Relaxed structures from a DFT study of H2S adsorbed on bare Ti(0001)

They can include metastable forms and reference structures, such as a clean host or a free molecule. Learned potentials proposed many of the starting structures, and made any amorphous part.

A slab (H2STi64, net moment 0.8 μB), relaxed in r2SCAN+rVV10 with the first 32 atoms held:
67
Lattice="11.7103 0 0 -5.8552 10.1414 0 0 0 24" pbc="T T F"
Ti 0 1.69 5
Ti 2.928 1.69 5
Ti 5.855 1.69 5
Ti 8.783 1.69 5
Ti -1.464 4.226 5
Ti 1.464 4.226 5
Ti 4.391 4.226 5
Ti 7.319 4.226 5
Ti -2.928 6.761 5
Ti 0 6.761 5
Ti 2.928 6.761 5
Ti 5.855 6.761 5
Ti -4.391 9.296 5
Ti -1.464 9.296 5
Ti 1.464 9.296 5
Ti 4.391 9.296 5
Ti 1.464 0.845 7.313
Ti 4.391 0.845 7.313
Ti 7.319 0.845 7.313
Ti 10.246 0.845 7.313
Ti 0 3.381 7.313
Ti 2.928 3.381 7.313
Ti 5.855 3.381 7.313
Ti 8.783 3.381 7.313
Ti -1.464 5.916 7.313
Ti 1.464 5.916 7.313
Ti 4.391 5.916 7.313
Ti 7.319 5.916 7.313
Ti -2.928 8.451 7.313
Ti 0 8.451 7.313
Ti 2.928 8.451 7.313
Ti 5.855 8.451 7.313
Ti -1.429 9.276 9.748
Ti 0.055 1.658 9.783
Ti 2.88 1.659 9.779
Ti 5.856 1.709 9.766
Ti 8.792 1.705 9.764
Ti -1.472 4.209 9.764
Ti 4.405 4.204 9.769
Ti 7.316 4.227 9.789
Ti 1.469 4.258 9.752
Ti -2.944 6.75 9.767
Ti 0.006 6.759 9.777
Ti 2.923 6.763 9.776
Ti 5.88 6.759 9.768
Ti 1.468 9.291 9.777
Ti 4.365 9.275 9.752
Ti -4.388 9.353 9.779
Ti 4.383 0.839 11.927
Ti 10.256 0.845 11.933
Ti 0.005 3.372 11.932
Ti 2.916 3.364 11.936
Ti -2.927 8.46 11.927
Ti 5.863 8.468 11.935
Ti 7.32 0.845 11.958
Ti 5.855 3.38 11.994
Ti 8.779 3.382 11.985
Ti -1.464 5.914 11.958
Ti 1.466 5.917 11.987
Ti 4.391 5.915 11.954
Ti 7.318 5.915 11.994
Ti 0.006 8.447 11.986
Ti 2.927 8.448 11.988
Ti 1.465 0.843 12.161
S 1.234 0.98 14.771
H 2.441 1.373 15.233
H -4.446 9.862 15.227

A slab (H2STi64, net moment 4.1 μB), relaxed in r2SCAN+rVV10 with the first 32 atoms held:
67
Lattice="11.7103 0 0 -5.8552 10.1414 0 0 0 24" pbc="T T F"
Ti 0 1.69 5
Ti 2.928 1.69 5
Ti 5.855 1.69 5
Ti 8.783 1.69 5
Ti -1.464 4.226 5
Ti 1.464 4.226 5
Ti 4.391 4.226 5
Ti 7.319 4.226 5
Ti -2.928 6.761 5
Ti 0 6.761 5
Ti 2.928 6.761 5
Ti 5.855 6.761 5
Ti -4.391 9.296 5
Ti -1.464 9.296 5
Ti 1.464 9.296 5
Ti 4.391 9.296 5
Ti 1.464 0.845 7.313
Ti 4.391 0.845 7.313
Ti 7.319 0.845 7.313
Ti 10.246 0.845 7.313
Ti 0 3.381 7.313
Ti 2.928 3.381 7.313
Ti 5.855 3.381 7.313
Ti 8.783 3.381 7.313
Ti -1.464 5.916 7.313
Ti 1.464 5.916 7.313
Ti 4.391 5.916 7.313
Ti 7.319 5.916 7.313
Ti -2.928 8.451 7.313
Ti 0 8.451 7.313
Ti 2.928 8.451 7.313
Ti 5.855 8.451 7.313
Ti -0.01 1.668 9.729
Ti -1.483 4.221 9.727
Ti 2.918 1.7 9.77
Ti 5.847 1.675 9.76
Ti 8.784 1.689 9.784
Ti 1.469 4.221 9.752
Ti 4.399 4.241 9.768
Ti 7.353 4.2 9.777
Ti 0.006 6.738 9.768
Ti -2.91 6.771 9.779
Ti 2.949 6.758 9.766
Ti 5.857 6.757 9.768
Ti -4.369 9.297 9.78
Ti -1.471 9.287 9.782
Ti 1.452 9.289 9.76
Ti 4.388 9.333 9.779
Ti 5.852 3.374 11.932
Ti 2.922 8.45 11.936
Ti 5.856 8.463 11.95
Ti 4.361 0.834 11.96
Ti 7.293 0.826 12.018
Ti 1.427 0.879 11.985
Ti -0.007 3.373 11.96
Ti 2.937 3.391 11.962
Ti -1.45 5.862 11.984
Ti 1.482 5.915 11.956
Ti 4.403 5.922 11.984
Ti 7.33 5.908 11.951
Ti -2.933 8.445 12.002
Ti -0.021 8.423 11.958
Ti 10.28 0.906 12.099
Ti 8.853 3.38 12.096
H 0.063 1.746 13.061
H -1.382 4.248 13.059
S 8.635 1.612 13.768

A slab (H2STi64, net moment 11.5 μB), relaxed in rev-vdW-DF2 with the first 32 atoms held:
67
Lattice="11.6682 0 0 -5.8341 10.1049 0 0 0 23.9136" pbc="T T F"
Ti 0 1.684 4.982
Ti 2.917 1.684 4.982
Ti 5.834 1.684 4.982
Ti 8.751 1.684 4.982
Ti -1.459 4.211 4.982
Ti 1.459 4.211 4.982
Ti 4.375 4.211 4.982
Ti 7.293 4.211 4.982
Ti -2.917 6.737 4.982
Ti 0 6.737 4.982
Ti 2.917 6.737 4.982
Ti 5.834 6.737 4.982
Ti -4.375 9.262 4.982
Ti -1.459 9.262 4.982
Ti 1.459 9.262 4.982
Ti 4.375 9.262 4.982
Ti 1.459 0.842 7.287
Ti 4.375 0.842 7.287
Ti 7.293 0.842 7.287
Ti 10.209 0.842 7.287
Ti 0 3.369 7.287
Ti 2.918 3.369 7.287
Ti 5.834 3.369 7.287
Ti 8.751 3.369 7.287
Ti -1.459 5.895 7.287
Ti 1.459 5.895 7.287
Ti 4.375 5.895 7.287
Ti 7.293 5.895 7.287
Ti -2.917 8.421 7.287
Ti 0 8.421 7.287
Ti 2.918 8.421 7.287
Ti 5.834 8.421 7.287
Ti 5.835 1.699 9.64
Ti -0.006 1.644 9.669
Ti 2.882 1.711 9.674
Ti 8.746 1.712 9.668
Ti -1.487 4.204 9.702
Ti 1.447 4.227 9.671
Ti 4.35 4.212 9.698
Ti 7.303 4.216 9.667
Ti -0.006 6.736 9.671
Ti 5.819 6.7 9.653
Ti -2.967 6.771 9.67
Ti 2.915 6.752 9.683
Ti -1.46 9.236 9.671
Ti -4.325 9.301 9.719
Ti 1.436 9.259 9.698
Ti 4.325 9.29 9.655
Ti 4.378 0.837 11.766
Ti 10.199 0.846 11.825
Ti 7.29 0.858 11.825
Ti 0.024 3.342 11.822
Ti 5.85 3.352 11.821
Ti -1.469 5.921 11.821
Ti 1.463 5.895 11.827
Ti 7.288 5.885 11.825
Ti 5.827 8.416 11.76
Ti 1.459 0.882 11.948
Ti 2.895 3.369 11.859
Ti 8.732 3.359 11.87
Ti 4.378 5.91 11.852
Ti -2.868 8.399 11.946
Ti -0.003 8.395 11.861
Ti 2.934 8.417 11.856
S -3.747 9.619 13.915
H -4.63 9.107 14.847
H -2.931 10.095 14.919

A slab (H2STi64, net moment 3.9 μB), relaxed in vdW-DF2 with the first 32 atoms held:
67
Lattice="11.8977 0 0 -5.9488 10.3037 0 0 0 24.384" pbc="T T F"
Ti 0 1.717 5.08
Ti 2.975 1.717 5.08
Ti 5.949 1.717 5.08
Ti 8.924 1.717 5.08
Ti -1.487 4.294 5.08
Ti 1.487 4.294 5.08
Ti 4.461 4.294 5.08
Ti 7.436 4.294 5.08
Ti -2.975 6.869 5.08
Ti 0 6.869 5.08
Ti 2.975 6.869 5.08
Ti 5.949 6.869 5.08
Ti -4.461 9.445 5.08
Ti -1.487 9.445 5.08
Ti 1.487 9.445 5.08
Ti 4.461 9.445 5.08
Ti 1.487 0.859 7.43
Ti 4.461 0.859 7.43
Ti 7.436 0.859 7.43
Ti 10.41 0.859 7.43
Ti 0 3.435 7.43
Ti 2.975 3.435 7.43
Ti 5.949 3.435 7.43
Ti 8.924 3.435 7.43
Ti -1.487 6.011 7.43
Ti 1.487 6.011 7.43
Ti 4.461 6.011 7.43
Ti 7.436 6.011 7.43
Ti -2.975 8.586 7.43
Ti 0 8.586 7.43
Ti 2.975 8.586 7.43
Ti 5.949 8.586 7.43
Ti 5.967 1.737 9.823
Ti 5.934 6.819 9.834
Ti 4.404 9.471 9.835
Ti 0.007 1.668 9.862
Ti 2.925 1.736 9.868
Ti 8.928 1.743 9.857
Ti -1.51 4.285 9.891
Ti 1.484 4.314 9.856
Ti 4.441 4.278 9.888
Ti 7.454 4.301 9.857
Ti -3.022 6.913 9.863
Ti 0.008 6.868 9.857
Ti 2.977 6.882 9.872
Ti -1.501 9.402 9.865
Ti 1.456 9.447 9.887
Ti -4.408 9.482 9.931
Ti 4.485 0.863 11.971
Ti 0.034 3.401 12.048
Ti -1.497 6.047 12.047
Ti 5.909 8.56 11.983
Ti 7.441 0.881 12.061
Ti 10.414 0.856 12.052
Ti 2.947 3.429 12.091
Ti 5.975 3.419 12.056
Ti 8.907 3.425 12.1
Ti 1.493 6.009 12.061
Ti 4.461 6.018 12.08
Ti 7.435 6.011 12.053
Ti -0.012 8.559 12.092
Ti 2.983 8.581 12.083
Ti 1.485 0.902 12.218
Ti -2.926 8.558 12.216
S -3.78 9.832 14.286
H -4.641 9.341 15.239
H 3.004 0.022 15.256

A slab (H2STi64, net moment 3.8 μB), relaxed in RPBE with the first 32 atoms held:
67
Lattice="11.8731 0 0 -5.9366 10.2824 0 0 0 24.3336" pbc="T T F"
Ti 0 1.714 5.069
Ti 2.969 1.714 5.069
Ti 5.936 1.714 5.069
Ti 8.905 1.714 5.069
Ti -1.484 4.285 5.069
Ti 1.484 4.285 5.069
Ti 4.452 4.285 5.069
Ti 7.421 4.285 5.069
Ti -2.969 6.855 5.069
Ti 0 6.855 5.069
Ti 2.969 6.855 5.069
Ti 5.936 6.855 5.069
Ti -4.452 9.425 5.069
Ti -1.484 9.425 5.069
Ti 1.484 9.425 5.069
Ti 4.452 9.425 5.069
Ti 1.484 0.857 7.415
Ti 4.452 0.857 7.415
Ti 7.421 0.857 7.415
Ti 10.388 0.857 7.415
Ti 0 3.428 7.415
Ti 2.969 3.428 7.415
Ti 5.936 3.428 7.415
Ti 8.905 3.428 7.415
Ti -1.484 5.998 7.415
Ti 1.484 5.998 7.415
Ti 4.452 5.998 7.415
Ti 7.421 5.998 7.415
Ti -2.969 8.569 7.415
Ti 0 8.569 7.415
Ti 2.969 8.569 7.415
Ti 5.936 8.569 7.415
Ti 5.942 1.715 9.835
Ti 5.926 6.823 9.834
Ti 4.419 9.43 9.833
Ti 0.027 1.672 9.861
Ti 2.946 1.724 9.856
Ti 8.912 1.732 9.855
Ti -1.504 4.273 9.866
Ti 1.485 4.298 9.85
Ti 4.446 4.282 9.862
Ti 7.441 4.282 9.855
Ti 0.012 6.846 9.851
Ti -2.99 6.899 9.862
Ti 2.973 6.858 9.866
Ti -1.491 9.403 9.858
Ti 1.481 9.422 9.862
Ti -4.408 9.451 9.871
Ti 10.389 0.849 12.046
Ti 4.455 0.859 12.023
Ti 7.42 0.861 12.049
Ti 0.013 3.411 12.038
Ti 5.941 3.422 12.048
Ti -1.492 6.014 12.041
Ti 7.418 5.998 12.047
Ti 5.938 8.567 11.994
Ti 2.959 3.429 12.064
Ti 8.898 3.422 12.086
Ti 1.49 5.999 12.068
Ti 4.456 6 12.069
Ti -0.002 8.558 12.06
Ti 2.974 8.567 12.069
Ti 1.514 0.862 12.184
Ti -2.951 8.588 12.186
S -3.764 9.824 14.219
H 3.01 0.024 15.201
H -4.625 9.327 15.179

A slab (H2STi64, net moment 9.8 μB), relaxed in rev-vdW-DF2 with the first 32 atoms held:
67
Lattice="11.6682 0 0 -5.8341 10.1049 0 0 0 23.9136" pbc="T T F"
Ti 0 1.684 4.982
Ti 2.917 1.684 4.982
Ti 5.834 1.684 4.982
Ti 8.751 1.684 4.982
Ti -1.459 4.211 4.982
Ti 1.459 4.211 4.982
Ti 4.375 4.211 4.982
Ti 7.293 4.211 4.982
Ti -2.917 6.737 4.982
Ti 0 6.737 4.982
Ti 2.917 6.737 4.982
Ti 5.834 6.737 4.982
Ti -4.375 9.262 4.982
Ti -1.459 9.262 4.982
Ti 1.459 9.262 4.982
Ti 4.375 9.262 4.982
Ti 1.459 0.842 7.287
Ti 4.375 0.842 7.287
Ti 7.293 0.842 7.287
Ti 10.209 0.842 7.287
Ti 0 3.369 7.287
Ti 2.918 3.369 7.287
Ti 5.834 3.369 7.287
Ti 8.751 3.369 7.287
Ti -1.459 5.895 7.287
Ti 1.459 5.895 7.287
Ti 4.375 5.895 7.287
Ti 7.293 5.895 7.287
Ti -2.917 8.421 7.287
Ti 0 8.421 7.287
Ti 2.918 8.421 7.287
Ti 5.834 8.421 7.287
Ti 8.685 1.635 9.633
Ti 4.483 4.312 9.579
Ti 5.813 6.745 9.639
Ti -4.41 9.12 9.603
Ti 2.891 1.671 9.659
Ti -0.086 1.77 9.734
Ti 7.354 4.141 9.676
Ti -1.394 4.203 9.675
Ti 1.353 4.222 9.688
Ti -2.837 6.685 9.679
Ti 2.947 6.659 9.673
Ti -0.006 6.841 9.678
Ti 1.425 9.298 9.685
Ti 4.461 9.252 9.672
Ti 5.688 1.707 9.765
Ti -1.508 9.375 9.755
Ti 1.379 0.662 11.708
Ti 3.041 3.501 11.669
Ti 5.822 3.454 11.841
Ti 7.313 5.88 11.762
Ti 1.442 5.954 11.818
Ti -2.945 8.371 11.821
Ti 2.89 8.419 11.755
Ti 10.068 0.788 11.853
Ti 7.238 0.913 11.876
Ti 8.915 3.295 11.866
Ti -1.354 5.793 11.886
Ti 4.434 5.939 11.896
Ti 5.834 8.339 11.896
Ti -0.05 8.503 11.863
Ti 4.161 0.958 12.085
Ti 0.12 3.336 12.091
H 8.714 1.683 12.954
H -1.402 4.159 12.987
S 2.1 2.165 13.378

A slab (H2STi64, net moment 3.5 μB), relaxed in vdW-DF2 with the first 32 atoms held:
67
Lattice="11.8977 0 0 -5.9488 10.3037 0 0 0 24.384" pbc="T T F"
Ti 0 1.717 5.08
Ti 2.975 1.717 5.08
Ti 5.949 1.717 5.08
Ti 8.924 1.717 5.08
Ti -1.487 4.294 5.08
Ti 1.487 4.294 5.08
Ti 4.461 4.294 5.08
Ti 7.436 4.294 5.08
Ti -2.975 6.869 5.08
Ti 0 6.869 5.08
Ti 2.975 6.869 5.08
Ti 5.949 6.869 5.08
Ti -4.461 9.445 5.08
Ti -1.487 9.445 5.08
Ti 1.487 9.445 5.08
Ti 4.461 9.445 5.08
Ti 1.487 0.859 7.43
Ti 4.461 0.859 7.43
Ti 7.436 0.859 7.43
Ti 10.41 0.859 7.43
Ti 0 3.435 7.43
Ti 2.975 3.435 7.43
Ti 5.949 3.435 7.43
Ti 8.924 3.435 7.43
Ti -1.487 6.011 7.43
Ti 1.487 6.011 7.43
Ti 4.461 6.011 7.43
Ti 7.436 6.011 7.43
Ti -2.975 8.586 7.43
Ti 0 8.586 7.43
Ti 2.975 8.586 7.43
Ti 5.949 8.586 7.43
Ti 8.889 1.7 9.815
Ti -1.457 4.305 9.827
Ti 4.448 4.299 9.83
Ti 2.983 6.876 9.837
Ti 5.959 6.864 9.837
Ti -4.486 9.458 9.848
Ti 2.941 1.736 9.917
Ti 5.955 1.726 9.877
Ti -0.019 1.764 9.942
Ti 1.478 4.276 9.895
Ti 7.449 4.313 9.872
Ti -2.988 6.858 9.851
Ti -0.021 6.898 9.881
Ti -1.502 9.45 9.869
Ti 4.468 9.434 9.855
Ti 1.465 9.465 9.881
Ti 5.946 3.467 12.042
Ti 4.481 6.013 12.045
Ti 1.505 6.056 12.036
Ti -2.986 8.571 12.047
Ti 2.954 8.578 12.046
Ti 1.463 0.78 12.143
Ti 4.491 0.849 12.069
Ti 10.323 0.827 12.081
Ti 7.471 0.887 12.121
Ti 9 3.391 12.085
Ti 3.05 3.482 12.14
Ti -1.523 5.973 12.092
Ti 7.427 6.032 12.073
Ti -0.014 8.616 12.091
Ti 5.957 8.564 12.06
Ti -0.039 3.538 12.233
H 8.937 1.738 13.177
H -1.559 4.326 13.2
S 1.546 2.541 13.825

A slab (H2STi64, net moment 5.3 μB), relaxed in RPBE with the first 32 atoms held:
67
Lattice="11.8731 0 0 -5.9366 10.2824 0 0 0 24.3336" pbc="T T F"
Ti 0 1.714 5.069
Ti 2.969 1.714 5.069
Ti 5.936 1.714 5.069
Ti 8.905 1.714 5.069
Ti -1.484 4.285 5.069
Ti 1.484 4.285 5.069
Ti 4.452 4.285 5.069
Ti 7.421 4.285 5.069
Ti -2.969 6.855 5.069
Ti 0 6.855 5.069
Ti 2.969 6.855 5.069
Ti 5.936 6.855 5.069
Ti -4.452 9.425 5.069
Ti -1.484 9.425 5.069
Ti 1.484 9.425 5.069
Ti 4.452 9.425 5.069
Ti 1.484 0.857 7.415
Ti 4.452 0.857 7.415
Ti 7.421 0.857 7.415
Ti 10.388 0.857 7.415
Ti 0 3.428 7.415
Ti 2.969 3.428 7.415
Ti 5.936 3.428 7.415
Ti 8.905 3.428 7.415
Ti -1.484 5.998 7.415
Ti 1.484 5.998 7.415
Ti 4.452 5.998 7.415
Ti 7.421 5.998 7.415
Ti -2.969 8.569 7.415
Ti 0 8.569 7.415
Ti 2.969 8.569 7.415
Ti 5.936 8.569 7.415
Ti 8.882 1.704 9.793
Ti -1.455 4.282 9.803
Ti 4.433 4.279 9.847
Ti 2.983 6.866 9.839
Ti -1.48 9.416 9.849
Ti 4.456 9.417 9.845
Ti -0.006 1.734 9.9
Ti 2.948 1.728 9.896
Ti 5.952 1.709 9.856
Ti 1.488 4.263 9.874
Ti 7.435 4.297 9.863
Ti -2.979 6.836 9.857
Ti 5.952 6.844 9.851
Ti -0.017 6.872 9.866
Ti -4.456 9.438 9.851
Ti 1.476 9.432 9.879
Ti 4.483 0.834 12.045
Ti 5.936 3.433 12.035
Ti 1.499 6.033 12.028
Ti 4.461 6.001 12.043
Ti -2.959 8.558 12.043
Ti 5.937 8.563 12.043
Ti 1.467 0.815 12.132
Ti 7.468 0.895 12.089
Ti 10.302 0.853 12.059
Ti 8.974 3.393 12.064
Ti 3 3.45 12.14
Ti -1.506 5.941 12.07
Ti 7.414 6.002 12.077
Ti -0.013 8.583 12.073
Ti 2.97 8.561 12.056
Ti -0.043 3.494 12.172
H 8.917 1.739 13.157
H -1.54 4.298 13.174
S 1.492 2.551 13.808
